Relaxed structures from a DFT study of La on Hf's site in a stack of monoclinic HfO2(001) between TaC(001) electrodes

They can include metastable forms and reference structures, such as a clean host or a free molecule. Learned potentials proposed many of the starting structures, and made any amorphous part.

A periodic cell (C65Hf59LaO120Ta65), relaxed in r2SCAN:
310
Lattice="11.465 0 0 0.1213 11.555 0 0.0955 0.932 28.1631" pbc="T T T"
Ta 11.365 0.481 0.03
C 10.887 2.723 0.03
C 3.847 3.558 0.005
C 1.227 5.376 0.003
Ta 3.386 5.725 0.041
Ta 5.176 8.579 0.032
Ta 9.775 9.387 0.008
C 9.164 0.069 0.064
Ta 4.246 1.349 0.072
Ta 8.793 2.344 0.086
Ta 1.607 3.155 0.086
Ta 6.098 3.946 0.082
Ta 7.955 6.665 0.057
Ta 0.873 7.589 0.07
C 4.868 10.712 0.09
Ta 7.12 11.226 0.088
Ta 10.517 4.991 0.204
Ta 5.637 6.245 2.141
C 11.359 0.494 2.227
Ta 2.086 0.925 2.217
C 4.306 1.369 2.223
Ta 6.544 1.836 2.198
C 1.668 3.149 2.236
Ta 3.893 3.59 2.238
C 6.083 4.042 2.243
C 3.469 5.816 2.212
C 7.876 6.721 2.21
C 0.851 7.602 2.225
Ta 3.055 8.044 2.215
C 5.273 8.493 2.201
Ta 7.499 8.925 2.167
C 9.691 9.388 2.208
Ta 0.428 9.852 2.232
C 2.644 10.263 2.207
C 7.07 11.155 2.232
Ta 9.303 11.571 2.249
C 8.731 2.275 2.253
Ta 10.914 2.662 2.252
Ta 8.251 4.522 2.27
C 10.513 4.945 2.252
Ta 1.313 5.377 2.262
Ta 10.104 7.218 2.252
Ta 4.84 10.71 2.259
C 2.104 0.933 4.442
Ta 4.325 1.372 4.438
C 6.519 1.824 4.445
Ta 1.653 3.16 4.445
C 3.883 3.595 4.446
Ta 6.103 4.053 4.44
Ta 3.486 5.828 4.43
C 5.678 6.266 4.431
Ta 7.872 6.722 4.439
C 3.058 8.036 4.418
Ta 5.279 8.487 4.448
C 7.484 8.935 4.437
C 0.439 9.827 4.433
C 4.851 10.709 4.44
Ta 7.061 11.151 4.446
Ta 11.373 0.51 4.457
Ta 8.72 2.276 4.463
C 10.937 2.715 4.492
C 8.309 4.496 4.45
Ta 10.518 4.934 4.459
C 1.259 5.373 4.463
C 10.1 7.161 4.467
Ta 0.85 7.586 4.467
Ta 9.689 9.376 4.459
Ta 2.641 10.249 4.457
C 9.276 11.612 4.453
Ta 8.31 4.5 6.632
Ta 3.077 7.99 6.616
Ta 0.396 9.83 6.63
Ta 4.897 10.697 6.624
C 7.074 11.166 6.641
C 11.374 0.493 6.69
Ta 2.122 0.98 6.662
C 4.309 1.375 6.653
Ta 6.501 1.831 6.693
C 8.73 2.276 6.667
C 1.682 3.155 6.695
Ta 3.86 3.617 6.654
C 6.089 4.047 6.652
C 10.518 4.943 6.697
Ta 1.278 5.345 6.676
C 3.473 5.814 6.675
Ta 5.685 6.266 6.712
C 7.888 6.712 6.654
Ta 10.064 7.176 6.7
C 0.839 7.593 6.662
C 5.281 8.486 6.653
Ta 7.508 8.949 6.72
C 9.691 9.39 6.655
C 2.648 10.254 6.661
Ta 9.276 11.597 6.659
Ta 10.949 2.713 6.774
Ta 2.642 10.161 8.724
Ta 11.443 0.49 8.842
Ta 4.254 1.284 8.822
Ta 8.739 2.288 8.813
Ta 6.05 3.983 8.811
C 8.298 4.496 8.831
Ta 7.9 6.584 8.828
Ta 0.857 7.593 8.811
C 3.053 8.009 8.834
Ta 5.247 8.557 8.795
Ta 9.756 9.494 8.813
C 0.467 9.823 8.85
Ta 7.08 11.265 8.796
C 2.158 0.929 8.902
C 6.493 1.845 8.925
Ta 1.698 3.193 8.902
C 3.871 3.591 8.853
Ta 10.535 4.936 8.854
Ta 3.434 5.852 8.879
C 4.844 10.688 8.897
C 9.309 11.635 8.896
C 1.26 5.376 8.967
C 5.684 6.238 8.972
C 10.036 7.143 8.989
C 7.517 9.015 8.954
C 10.912 2.711 9.162
O 4.408 1.444 10.925
O 7.83 6.555 10.915
O 0.289 7.702 10.883
O 5.695 8.411 10.91
O 8.405 2.439 10.958
O 3.731 5.69 11.029
O 9.689 9.649 10.992
O 7.105 11.384 11.039
O 0.955 11.669 10.979
O 1.76 2.937 11.092
O 6.059 4.008 11.116
Hf 6.408 1.874 11.154
Hf 5.802 6.032 11.168
O 2.933 8.873 11.238
Hf 7.55 9.449 11.173
O 10.318 5.061 11.307
Hf 10.181 3.022 11.431
Hf 9.818 7.014 11.415
Hf 2.563 1.042 11.658
Hf 10.975 10.841 12.006
Hf 2.702 4.363 12.2
Hf 1.592 7.945 12.279
O 10.309 1.183 12.378
Hf 4.522 9.104 12.391
O 8.473 8.279 12.586
O 3.69 10.953 12.683
O 1.736 6.015 12.754
O 5.429 7.205 13.127
O 3.246 2.485 13.173
O 0.812 9.632 13.158
O 6.4 9.804 13.22
O 5.997 1.571 13.429
O 9.253 3.178 13.447
O 11.042 7.307 13.425
O 1.51 0.62 13.508
O 4.222 4.787 13.597
O 1.034 3.848 13.701
O 3.208 8.428 13.829
O 8.171 6.08 13.862
O 10.152 10.773 13.911
Hf 7.354 7.883 14.204
Hf 9.563 1.284 14.313
Hf 4.945 3.07 14.414
Hf 0.411 5.69 14.42
Hf 2.506 10.541 14.384
Hf 6.278 11.355 14.634
Hf 1.686 2.249 14.743
Hf 8.508 4.453 14.847
Hf 4.121 6.583 14.759
Hf 10.872 9.023 14.791
O 11.2 1.787 15.223
O 6.58 3.948 15.183
O 2.058 6.178 15.301
O 8.992 8.492 15.266
O 4.36 10.894 15.269
O 8.124 11.94 15.345
O 6.008 6.896 15.637
O 10.469 4.77 15.671
O 1.307 9.41 15.743
O 3.548 2.489 15.755
O 6.889 9.695 15.812
O 2.117 11.871 16.042
O 8.937 2.611 16.065
O 11.293 7.207 16.09
O 4.356 4.966 16.217
O 5.765 1.123 16.313
O 3.545 7.778 16.374
O 1.303 3.322 16.555
O 10.524 10.158 16.55
O 8.219 5.467 16.699
Hf 3.831 0.632 17.013
Hf 10.774 2.911 17.02
Hf 1.681 7.507 17.011
Hf 8.594 9.75 16.981
Hf 6.207 5.221 17.103
Hf 7.533 1.625 17.256
La 5.382 8.64 17.297
Hf 9.955 6.225 17.428
Hf 0.809 10.83 17.414
Hf 3.023 3.969 17.46
O 11.22 1.084 17.77
O 8.998 7.977 17.84
O 6.676 3.403 17.859
O 2.162 5.775 17.938
O 4.519 10.621 18.042
O 8.603 11.547 18.127
O 3.87 2.233 18.357
O 10.842 4.547 18.363
O 1.726 9.155 18.383
O 6.314 6.731 18.538
O 9.28 2.501 18.648
O 2.381 11.727 18.64
O 7.242 9.455 18.714
O 4.718 4.732 18.835
O 0.142 7.104 18.755
O 6.469 1.238 19.12
O 1.921 3.611 19.244
O 11.202 10.509 19.221
O 8.933 5.92 19.347
O 4.177 8.178 19.328
Hf 10.107 0.757 19.553
Hf 5.632 3.052 19.681
Hf 1.066 5.436 19.694
Hf 7.945 7.705 19.702
Hf 3.349 10.034 19.671
Hf 2.36 1.778 19.983
Hf 9.349 4.089 20.03
Hf 7.069 11.044 20.023
Hf 4.804 6.45 20.133
Hf 0.175 8.733 20.109
O 0.354 1.47 20.398
O 9.659 8.49 20.43
O 5.116 10.638 20.545
O 7.364 3.664 20.568
O 2.81 6.011 20.585
O 8.947 11.264 20.846
O 4.253 2.077 20.931
O 11.216 4.372 20.992
O 6.703 6.668 21.145
O 2.056 9.022 21.095
O 2.793 11.487 21.215
O 9.569 2.191 21.251
O 7.349 9.166 21.316
O 0.558 6.822 21.399
O 5.162 4.475 21.555
O 1.995 2.8 21.838
O 4.409 7.577 21.886
O 6.721 12.228 21.871
O 9.02 4.942 21.991
O 11.24 9.766 21.98
Hf 4.713 11.809 22.215
Hf 11.452 2.474 22.253
Hf 2.457 7.171 22.331
Hf 9.196 9.502 22.27
Hf 7.064 4.777 22.384
Hf 8.283 1.472 22.641
Hf 3.659 3.48 22.616
Hf 10.786 5.715 22.714
Hf 1.54 10.529 22.686
O 9.65 7.479 22.829
Hf 6.145 8.157 22.783
O 0.603 12.297 23.12
O 3.139 5.421 23.177
O 5.319 10.111 23.236
O 4.538 1.885 23.528
O 7.234 3.062 23.545
O 9.143 11.318 23.453
O 0.214 4.042 23.574
O 2.424 8.842 23.747
O 3.234 11.425 23.71
O 6.927 6.353 23.759
O 9.933 2.164 23.864
O 7.857 9.014 23.916
O 1.042 6.661 24.07
O 4.961 7.935 24.45
O 2.756 3.322 24.533
O 9.815 5.392 24.631
O 0.568 10.334 24.603
Hf 8.809 7.131 24.662
Hf 4.059 9.779 24.817
Hf 10.691 11.819 24.805
Hf 2.261 5.236 25.043
Hf 3.254 1.465 25.171
Hf 0.698 8.436 25.171
O 10.318 8.149 25.33
Hf 10.619 3.556 25.41
Hf 6.775 2.728 25.878
Hf 5.682 6.688 25.88
Hf 7.611 10.163 25.857
O 7.241 12.173 25.916
O 11.358 1.655 26.003
O 6.188 4.76 26.002
O 3.602 6.345 26.011
O 4.766 2.151 26.134
O 8.755 3.166 26.13
O 0.915 4.347 26.144
O 7.557 7.753 26.121
O 5.583 9.809 26.1
O 9.616 10.642 26.06
O 3.106 11.19 26.094
C 2.208 1.877 28.017
C 6.643 2.738 28.123
C 5.726 7.141 28.072
C 3.167 8.97 28.07
C 7.596 9.915 28.079
C 0.545 10.766 28.094
C 8.417 5.443 28.158
C 10.19 8.094 28.16
Ta 2.715 11.206 28.151

A periodic cell (C65Hf59LaO120Ta65), relaxed in HSE06:
310
Lattice="11.465 0 0 0.1213 11.555 0 0.0955 0.932 28.1631" pbc="T T T"
Ta 11.361 0.483 0.041
C 10.89 2.724 0.038
C 3.845 3.56 0.011
C 8.324 4.513 0.006
C 1.225 5.374 0.014
C 10.091 7.162 0.008
Ta 5.167 8.592 0.042
Ta 9.777 9.384 0.022
Ta 2.617 10.275 0.001
C 9.159 0.069 0.073
Ta 4.24 1.351 0.084
Ta 8.794 2.346 0.1
Ta 1.598 3.157 0.097
Ta 6.1 3.939 0.095
Ta 3.384 5.723 0.056
Ta 7.956 6.66 0.07
Ta 0.872 7.59 0.086
C 4.863 10.711 0.1
Ta 7.121 11.232 0.097
Ta 10.517 4.991 0.217
C 11.355 0.495 2.232
Ta 2.078 0.933 2.229
C 4.303 1.369 2.224
Ta 6.547 1.838 2.201
C 1.665 3.15 2.241
Ta 3.89 3.596 2.245
C 6.08 4.042 2.248
C 3.465 5.816 2.218
Ta 5.629 6.241 2.154
C 7.873 6.721 2.215
C 0.85 7.601 2.232
Ta 3.05 8.037 2.219
C 5.27 8.495 2.205
Ta 7.501 8.924 2.184
C 9.689 9.387 2.214
Ta 0.42 9.859 2.236
C 2.641 10.265 2.21
C 7.068 11.155 2.239
C 8.729 2.276 2.258
Ta 10.909 2.659 2.257
Ta 8.247 4.528 2.281
C 10.51 4.947 2.256
Ta 1.315 5.37 2.27
Ta 10.107 7.22 2.258
Ta 4.839 10.714 2.27
Ta 9.302 11.565 2.257
C 2.098 0.934 4.439
Ta 4.324 1.365 4.435
C 6.514 1.824 4.442
Ta 1.643 3.162 4.444
C 3.879 3.596 4.444
Ta 6.104 4.045 4.436
C 8.306 4.496 4.448
Ta 3.483 5.837 4.426
C 5.672 6.267 4.426
Ta 7.866 6.718 4.44
C 3.054 8.036 4.416
C 7.483 8.935 4.437
C 0.436 9.829 4.432
C 4.846 10.709 4.437
Ta 7.059 11.159 4.448
Ta 11.367 0.511 4.454
Ta 8.718 2.28 4.462
C 10.936 2.714 4.489
Ta 10.511 4.938 4.46
C 1.256 5.373 4.462
C 10.098 7.162 4.468
Ta 0.854 7.587 4.464
Ta 5.264 8.493 4.453
Ta 9.697 9.374 4.459
Ta 2.631 10.241 4.454
C 9.275 11.613 4.45
Ta 2.124 0.985 6.644
C 4.306 1.374 6.643
Ta 3.847 3.613 6.638
C 6.085 4.047 6.641
Ta 8.315 4.505 6.616
C 7.885 6.711 6.645
Ta 3.075 7.992 6.609
C 9.688 9.391 6.649
Ta 0.387 9.827 6.624
C 2.643 10.253 6.649
Ta 4.9 10.701 6.609
C 7.07 11.167 6.633
Ta 9.263 11.59 6.646
C 11.369 0.493 6.683
Ta 6.489 1.835 6.683
C 8.725 2.276 6.659
C 1.677 3.156 6.687
C 10.514 4.946 6.688
Ta 1.269 5.343 6.665
C 3.469 5.814 6.667
Ta 5.689 6.261 6.697
Ta 10.053 7.175 6.699
C 0.834 7.593 6.659
C 5.278 8.488 6.65
Ta 7.51 8.948 6.705
Ta 10.95 2.72 6.769
Ta 2.63 10.165 8.702
Ta 11.435 0.495 8.825
Ta 4.248 1.283 8.804
Ta 8.73 2.287 8.792
C 3.867 3.591 8.83
Ta 6.053 3.977 8.796
C 8.29 4.493 8.817
Ta 10.521 4.928 8.847
Ta 7.876 6.574 8.808
Ta 0.872 7.593 8.802
C 3.046 8.011 8.828
Ta 5.226 8.559 8.78
Ta 9.764 9.501 8.801
C 0.463 9.827 8.845
Ta 7.077 11.267 8.78
C 2.152 0.93 8.884
C 6.485 1.84 8.905
Ta 1.695 3.198 8.888
C 1.257 5.373 8.95
Ta 3.441 5.852 8.861
C 7.512 9.015 8.936
C 4.837 10.689 8.879
C 9.304 11.633 8.883
C 5.674 6.237 8.951
C 10.027 7.147 8.975
C 10.91 2.709 9.14
O 4.401 1.438 10.904
O 8.392 2.431 10.938
O 7.821 6.546 10.89
O 0.299 7.69 10.87
O 5.694 8.41 10.895
O 3.73 5.67 11.014
O 9.686 9.655 10.979
O 7.094 11.375 11.014
O 0.951 11.683 10.971
Hf 6.397 1.865 11.131
O 1.785 2.945 11.076
O 6.056 4.005 11.082
Hf 5.794 6.028 11.144
O 10.311 5.054 11.248
O 2.943 8.84 11.243
Hf 7.55 9.442 11.152
Hf 9.818 7.011 11.349
Hf 10.159 3.017 11.41
Hf 2.562 1.046 11.653
Hf 10.976 10.845 11.992
Hf 2.708 4.361 12.209
Hf 1.588 7.943 12.282
O 10.302 1.185 12.365
Hf 4.525 9.099 12.386
O 8.474 8.257 12.555
O 3.678 10.943 12.667
O 1.762 6.024 12.774
O 5.431 7.203 13.119
O 3.254 2.49 13.171
O 0.812 9.639 13.15
O 6.408 9.799 13.22
O 5.996 1.577 13.419
O 9.266 3.18 13.44
O 11.071 7.31 13.434
O 1.524 0.63 13.506
O 4.235 4.784 13.599
O 1.056 3.859 13.707
O 3.213 8.438 13.83
O 8.172 6.067 13.865
O 10.164 10.781 13.899
Hf 7.368 7.862 14.182
Hf 9.579 1.286 14.306
Hf 4.955 3.068 14.413
Hf 0.43 5.697 14.433
Hf 2.512 10.543 14.377
Hf 6.289 11.353 14.634
Hf 1.696 2.252 14.747
Hf 4.126 6.586 14.764
Hf 10.876 9.026 14.788
Hf 8.519 4.445 14.854
O 11.211 1.797 15.225
O 6.589 3.944 15.19
O 2.073 6.185 15.317
O 8.986 8.51 15.254
O 4.362 10.92 15.251
O 8.129 11.966 15.322
O 6.013 6.906 15.635
O 10.477 4.777 15.674
O 1.309 9.416 15.74
O 3.557 2.491 15.756
O 6.887 9.726 15.84
O 2.126 11.872 16.041
O 8.954 2.613 16.065
O 11.305 7.209 16.093
O 4.368 4.972 16.223
O 5.774 1.122 16.31
O 3.558 7.787 16.375
O 10.529 10.157 16.544
O 1.315 3.325 16.557
O 8.228 5.465 16.696
Hf 3.841 0.63 17.009
Hf 10.789 2.912 17.021
Hf 1.697 7.508 17.012
Hf 8.601 9.749 16.985
Hf 6.219 5.221 17.101
Hf 7.54 1.63 17.253
La 5.397 8.633 17.304
Hf 9.963 6.226 17.435
Hf 0.815 10.831 17.413
Hf 3.034 3.973 17.468
O 11.228 1.084 17.773
O 9.001 7.973 17.84
O 6.681 3.402 17.863
O 2.171 5.777 17.948
O 4.508 10.603 18.027
O 8.607 11.55 18.119
O 3.873 2.231 18.359
O 10.845 4.548 18.367
O 1.724 9.157 18.385
O 6.315 6.733 18.537
O 9.294 2.497 18.649
O 2.389 11.725 18.64
O 7.251 9.451 18.72
O 4.73 4.729 18.838
O 0.151 7.099 18.759
O 6.476 1.235 19.116
O 1.929 3.609 19.244
O 11.201 10.504 19.212
O 8.937 5.917 19.339
O 4.186 8.178 19.327
Hf 10.112 0.753 19.549
Hf 5.637 3.044 19.681
Hf 1.072 5.432 19.698
Hf 7.95 7.7 19.702
Hf 3.353 10.028 19.666
Hf 2.361 1.773 19.986
Hf 9.352 4.087 20.033
Hf 7.069 11.041 20.028
Hf 4.804 6.451 20.137
Hf 0.176 8.733 20.112
O 0.357 1.462 20.406
O 9.66 8.486 20.437
O 5.117 10.642 20.542
O 7.367 3.663 20.571
O 2.816 6.01 20.594
O 8.945 11.272 20.846
O 4.252 2.076 20.934
O 11.217 4.373 20.995
O 6.699 6.67 21.143
O 2.055 9.023 21.096
O 2.8 11.482 21.217
O 9.576 2.193 21.254
O 7.356 9.163 21.321
O 0.567 6.816 21.403
O 5.168 4.468 21.563
O 1.996 2.798 21.836
O 4.412 7.572 21.889
O 6.722 12.221 21.871
O 9.022 4.953 21.982
O 11.243 9.772 21.968
Hf 4.714 11.803 22.217
Hf 11.456 2.469 22.255
Hf 2.463 7.168 22.335
Hf 9.201 9.501 22.271
Hf 7.069 4.777 22.381
Hf 8.286 1.471 22.638
Hf 3.658 3.478 22.617
Hf 10.785 5.712 22.72
Hf 1.538 10.53 22.69
O 9.665 7.485 22.843
Hf 6.145 8.159 22.792
O 0.608 12.298 23.137
O 3.139 5.415 23.187
O 5.314 10.107 23.246
O 4.529 1.877 23.528
O 7.241 3.059 23.533
O 9.144 11.317 23.455
O 0.201 4.035 23.575
O 3.237 11.415 23.716
O 6.931 6.355 23.758
O 2.419 8.845 23.75
O 9.932 2.152 23.869
O 7.862 9.008 23.923
O 1.056 6.657 24.078
O 2.763 3.319 24.535
O 4.964 7.934 24.458
O 9.813 5.39 24.624
O 0.547 10.319 24.59
Hf 8.807 7.132 24.665
Hf 4.054 9.774 24.828
Hf 10.685 11.816 24.813
Hf 2.271 5.231 25.056
Hf 3.264 1.463 25.174
Hf 0.691 8.429 25.173
Hf 10.619 3.553 25.416
O 10.321 8.123 25.356
Hf 6.776 2.733 25.914
Hf 5.681 6.694 25.9
Hf 7.609 10.157 25.884
O 11.345 1.654 26.015
O 6.193 4.768 26.024
O 3.609 6.342 26.024
O 7.234 12.167 25.953
O 4.766 2.158 26.145
O 8.756 3.171 26.144
O 0.916 4.347 26.145
O 7.562 7.75 26.136
O 5.58 9.795 26.115
O 9.608 10.64 26.072
O 3.112 11.197 26.101
C 2.204 1.878 28.037
C 6.641 2.739 28.139
C 5.727 7.141 28.092
C 3.168 8.974 28.081
C 7.593 9.915 28.1
C 0.54 10.768 28.104
